Relaxed surfaces of Ti6N (P-31m)

Miller indices refer to the conventional cell with roughly a = 5.1 Å, c = 4.7 Å. A slab's termination, or an adsorbate's site, needn't be the most stable one. Unless it was free, the lattice is the bulk crystal's, which may come from another functional.

A (2-1-11) slab (4 N and 24 Ti atoms), relaxed in r2SCAN:
28
Lattice="6.9811 0 0 1.361 6.8472 0 0 0 21.8492" pbc="T T F"
N 1.885 1.547 7.403
Ti 3.907 1.35 7.469
Ti 2.085 3.569 7.469
Ti 7.239 5.942 7.472
Ti 6.858 1.668 7.818
Ti 4.889 4.013 7.78
Ti 2.973 6.402 7.818
Ti 2.076 1.704 9.611
Ti 7.178 4.022 9.596
Ti 5.344 6.256 9.596
N 5.11 4.195 9.774
Ti 4.902 2.138 9.943
Ti 3.053 4.391 9.943
Ti 8.126 6.67 10.038
Ti 5.324 4.37 11.811
Ti 7.187 2.054 11.906
Ti 3.416 6.648 11.906
N 8.339 6.845 12.076
Ti 3.032 2.489 12.238
Ti 4.911 0.171 12.253
Ti 1.125 4.783 12.253
Ti 5.231 2.525 14.031
Ti 3.496 4.638 14.031
Ti 0.219 0.18 14.069
Ti 3.022 0.624 14.38
N 3.222 2.645 14.447
Ti 1.201 2.843 14.38
Ti 6.211 5.098 14.377

A (2-1-11) slab with H added as an adsorbate (1 H, 4 N and 24 Ti atoms), relaxed in r2SCAN with the first 14 atoms held:
29
Lattice="6.9811 0 0 1.361 6.8472 0 0 0 21.8492" pbc="T T F"
Ti 3.907 1.35 6.219
N 1.885 1.547 6.153
Ti 2.085 3.569 6.219
Ti 7.239 5.942 6.222
Ti 4.889 4.013 6.53
Ti 6.858 1.668 6.568
Ti 2.973 6.402 6.568
Ti 7.178 4.022 8.346
Ti 5.344 6.256 8.346
Ti 2.076 1.704 8.361
N 5.11 4.195 8.524
Ti 4.902 2.138 8.693
Ti 3.053 4.391 8.693
Ti 8.126 6.67 8.788
Ti 7.182 2.053 10.645
Ti 5.32 4.367 10.565
Ti 3.415 6.651 10.677
N 1.36 6.836 10.825
Ti 4.916 0.169 10.993
Ti 3.035 2.482 10.982
Ti 1.135 4.777 11.001
Ti 0.171 0.205 12.814
Ti 5.242 2.517 12.781
Ti 3.5 4.626 12.844
Ti 3.062 0.619 13.137
Ti 1.2 2.835 13.119
Ti 6.224 5.111 13.122
N 3.226 2.632 13.186
H 4.596 5.722 14.054

A (2-1-11) slab with H added as an adsorbate (1 H, 4 N and 24 Ti atoms), relaxed in r2SCAN with the first 14 atoms held:
29
Lattice="6.9811 0 0 1.361 6.8472 0 0 0 21.8492" pbc="T T F"
Ti 3.907 1.35 6.219
N 1.885 1.547 6.153
Ti 2.085 3.569 6.219
Ti 7.239 5.942 6.222
Ti 4.889 4.013 6.53
Ti 6.858 1.668 6.568
Ti 2.973 6.402 6.568
Ti 7.178 4.022 8.346
Ti 5.344 6.256 8.346
Ti 2.076 1.704 8.361
N 5.11 4.195 8.524
Ti 4.902 2.138 8.693
Ti 3.053 4.391 8.693
Ti 8.126 6.67 8.788
Ti 7.188 2.057 10.634
Ti 5.322 4.365 10.56
Ti 3.412 6.652 10.663
N 1.362 6.843 10.835
Ti 4.914 0.182 10.981
Ti 3.032 2.484 10.994
Ti 1.124 4.784 11.015
Ti 0.195 0.247 12.835
Ti 3.493 4.63 12.811
Ti 5.282 2.49 12.861
Ti 3.059 0.607 13.111
Ti 6.205 5.13 13.109
N 3.246 2.635 13.185
Ti 1.197 2.787 13.158
H 6.732 1.792 14

A (2-1-11) slab with OH added as an adsorbate (1 H, 4 N, 1 O and 24 Ti atoms), relaxed in r2SCAN with the first 14 atoms held:
30
Lattice="6.9811 0 0 1.361 6.8472 0 0 0 21.8492" pbc="T T F"
Ti 3.907 1.35 6.219
N 1.885 1.547 6.153
Ti 2.085 3.569 6.219
Ti 7.239 5.942 6.222
Ti 4.889 4.013 6.53
Ti 6.858 1.668 6.568
Ti 2.973 6.402 6.568
Ti 7.178 4.022 8.346
Ti 5.344 6.256 8.346
Ti 2.076 1.704 8.361
N 5.11 4.195 8.524
Ti 4.902 2.138 8.693
Ti 3.053 4.391 8.693
Ti 8.126 6.67 8.788
Ti 7.187 2.05 10.644
Ti 5.31 4.374 10.571
Ti 3.42 6.656 10.684
N 1.369 6.831 10.813
Ti 4.921 0.151 11.01
Ti 3.044 2.487 10.976
Ti 1.139 4.773 10.993
Ti 5.261 2.512 12.73
Ti 0.158 0.216 12.798
Ti 3.496 4.614 12.843
Ti 1.21 2.832 13.129
Ti 3.074 0.645 13.165
N 3.251 2.641 13.178
Ti 6.303 5.085 13.151
O 4.682 5.767 14.234
H 4.511 5.635 15.175

A (2-1-11) slab with OH added as an adsorbate (1 H, 4 N, 1 O and 24 Ti atoms), relaxed in r2SCAN with the first 14 atoms held:
30
Lattice="6.9811 0 0 1.361 6.8472 0 0 0 21.8492" pbc="T T F"
Ti 3.907 1.35 6.219
N 1.885 1.547 6.153
Ti 2.085 3.569 6.219
Ti 7.239 5.942 6.222
Ti 4.889 4.013 6.53
Ti 6.858 1.668 6.568
Ti 2.973 6.402 6.568
Ti 7.178 4.022 8.346
Ti 5.344 6.256 8.346
Ti 2.076 1.704 8.361
N 5.11 4.195 8.524
Ti 4.902 2.138 8.693
Ti 3.053 4.391 8.693
Ti 8.126 6.67 8.788
Ti 5.322 4.367 10.571
Ti 7.18 2.027 10.661
Ti 3.389 6.649 10.66
N 8.326 6.834 10.854
Ti 4.898 0.161 10.972
Ti 3.035 2.49 10.982
Ti 1.113 4.774 10.978
Ti 5.224 2.544 12.789
Ti 3.507 4.625 12.783
Ti 0.146 0.12 12.906
Ti 3.006 0.609 13.09
Ti 1.186 2.831 13.089
N 3.206 2.63 13.204
Ti 6.262 5.149 13.186
O 7.434 6.181 14.447
H 7.638 6.223 15.384
